Relaxed surfaces of CsLiH4SO5 (Cm)

Miller indices refer to the conventional cell with roughly a = 11.9 Å, b = 5.7 Å, c = 4.8 Å, beta = 109.0°. A slab's termination, or an adsorbate's site, needn't be the most stable one. Unless it was free, the lattice is the bulk crystal's, which may come from another functional.

A (100) slab (2 Cs, 8 H, 2 Li, 10 O and 2 S atoms), relaxed in r2SCAN with the first 12 atoms held:
24
Lattice="4.7661 0 0 0 5.6549 0 0 0 25.7652" pbc="T T F"
O 0.432 2.827 10.642
H 3.611 2.827 11.35
H 2.019 2.827 11.356
Cs 0.028 0 11.822
O 2.818 2.827 11.931
Li 2.512 2.827 13.834
O 1.517 1.221 14.345
O 1.517 4.434 14.345
S 2.351 0 14.751
H 4.756 2.066 14.798
H 4.756 3.589 14.798
O 4.151 2.827 14.93
Li 0.509 0 8.363
O 4.351 1.598 8.73
O 4.351 4.057 8.73
H 2.803 0.769 9.075
S 0.422 2.827 9.09
H 2.803 4.886 9.075
O 2.21 0 9.231
O 2.326 0 16.292
H 0.704 0 17.061
H 3.914 0 17.102
Cs 1.949 2.827 17.274
O 4.708 0 17.676

A (010) slab (4 Cs, 16 H, 4 Li, 20 O and 4 S atoms), relaxed in r2SCAN with the first 20 atoms held:
48
Lattice="4.7661 0 0 0.9573 11.289 0 0 0 27.3048" pbc="T T F"
O 2.247 2.522 12.239
Li 0.607 3.617 12.239
O 0.913 5.521 12.239
H 1.707 6.102 12.239
H 4.881 6.096 12.239
O 3.294 6.81 12.239
S 3.308 8.346 12.239
Cs 0.985 11.275 12.239
H 2.851 2.654 13
O 2.475 8.751 13.46
O 4.379 3.107 13.845
H 0.947 8.298 14.305
H 2.019 0.452 15.066
H 3.611 0.458 15.066
O 0.432 1.165 15.066
S 0.446 2.701 15.066
Cs 2.889 5.63 15.066
O 5.109 8.166 15.066
Li 3.469 9.262 15.066
O 3.775 11.166 15.066
O 4.607 3.554 8.37
H 0.894 10.326 9.019
O 4.69 1.216 9.192
H 1.48 0.583 9.317
H 3.08 0.679 9.315
Cs 2.5 5.251 9.31
O 5.377 9.428 9.252
O 2.311 0.092 9.525
S 0.359 2.676 9.468
Li 3.547 9.594 9.674
H 1.213 9.109 9.959
O 4.319 3.071 10.738
O 2.499 8.742 10.985
H 2.869 2.634 11.478
H 0.965 8.278 15.827
O 4.403 3.097 16.32
O 2.414 8.715 16.567
H 3.118 3.465 17.346
Li 0.685 3.949 17.63
O 5.173 5.736 17.78
S 3.22 8.32 17.837
H 4.342 6.227 17.988
H 1.176 6.324 17.99
Cs 5.362 10.896 17.995
O 2.515 3.783 18.053
O 2.786 6.86 18.113
H 2.799 4.682 18.285
O 2.703 9.198 18.935

A (111) slab (4 Cs, 16 H, 4 Li, 20 O and 4 S atoms), relaxed in r2SCAN with the first 24 atoms held:
48
Lattice="6.5941 0 0 -1.0483 7.3209 0 0 0 27.8276" pbc="T T F"
O 5.888 1.509 11.341
Li 5.049 3.277 11.36
O 1.716 1.446 11.589
O -0.133 4.547 11.894
H -0.398 5.49 11.936
H 2.786 2.632 12.279
Cs 2.773 6.621 12.304
S 0.406 1.267 12.369
O 3.508 3.256 12.519
O -0.707 7.093 12.703
H 0.255 4.408 12.784
H 3.24 3.734 13.335
O 0.67 4.809 14.493
Li -0.168 6.577 14.511
O 3.093 4.746 14.74
O 2.291 0.526 15.045
H 2.027 1.47 15.087
H 4.162 5.932 15.431
Cs 5.198 2.6 15.456
S 1.782 4.567 15.521
O 4.885 6.556 15.67
H 2.68 0.387 15.936
O 1.718 3.072 15.854
H 4.617 7.034 16.486
Li 2.475 7.285 8.401
O 5.6 5.638 8.484
O 3.153 5.616 8.721
O 4.751 1.344 8.762
H -0.006 6.904 8.828
H 4.565 2.303 8.908
Cs 1.102 3.45 8.921
O 1.739 0.282 8.99
S 4.47 5.343 9.445
H 5.322 1.121 9.516
O 4.48 3.808 9.64
H 1.63 0.58 9.912
Li 2.24 2.565 17.62
O 3.135 0.854 17.744
O 5.561 0.677 17.999
Cs 0.081 5.813 18.333
O 3.546 3.878 18.367
H -0.069 1.865 18.507
H 3.376 4.835 18.576
S 4.228 0.545 18.783
O 0.584 2.58 18.783
O 3.043 6.391 19.108
H 3.951 3.496 19.152
H 0.798 2.369 19.696

A (110) slab (3 Cs, 12 H, 3 Li, 15 O and 3 S atoms), relaxed in r2SCAN with the first 15 atoms held:
36
Lattice="4.7661 0 0 -1.9044 6.3131 0 0 0 31.0339" pbc="T T F"
H 2.851 5.247 12.732
Cs 0.028 2.52 13.246
O -0.387 6.03 13.284
S 0.446 6.214 14.558
O 0.432 4.841 15.246
O 1.517 0.811 15.468
H -1.155 4.208 15.563
H 2.019 4.203 15.565
O 2.818 3.689 15.823
H -0.01 0.784 16.426
Li 2.512 1.987 16.676
O 4.151 1.007 17.166
H -0.01 1.466 17.788
O 1.517 2.25 18.34
Cs 0.028 5.053 18.302
O 0.022 3.803 8.221
Cs 2.749 5.921 8.342
S 0.556 3.621 9.616
O 0.326 2.145 10.018
H 1.913 1.528 10.411
H 3.509 1.599 10.404
O -0.39 4.416 10.556
O 2.734 1.053 10.679
H 2.81 4.464 11.425
Li 0.581 5.703 11.624
O 2.226 4.76 12.158
S 2.421 2.436 19.562
O 2.331 1.141 20.368
O 1.703 3.507 20.42
H 3.935 0.484 20.812
H 0.766 0.563 20.882
O 4.741 0.046 21.164
H 0.36 3.339 21.4
Li 2.865 4.511 21.508
O -0.424 3.395 22.008
H -0.665 2.476 22.167
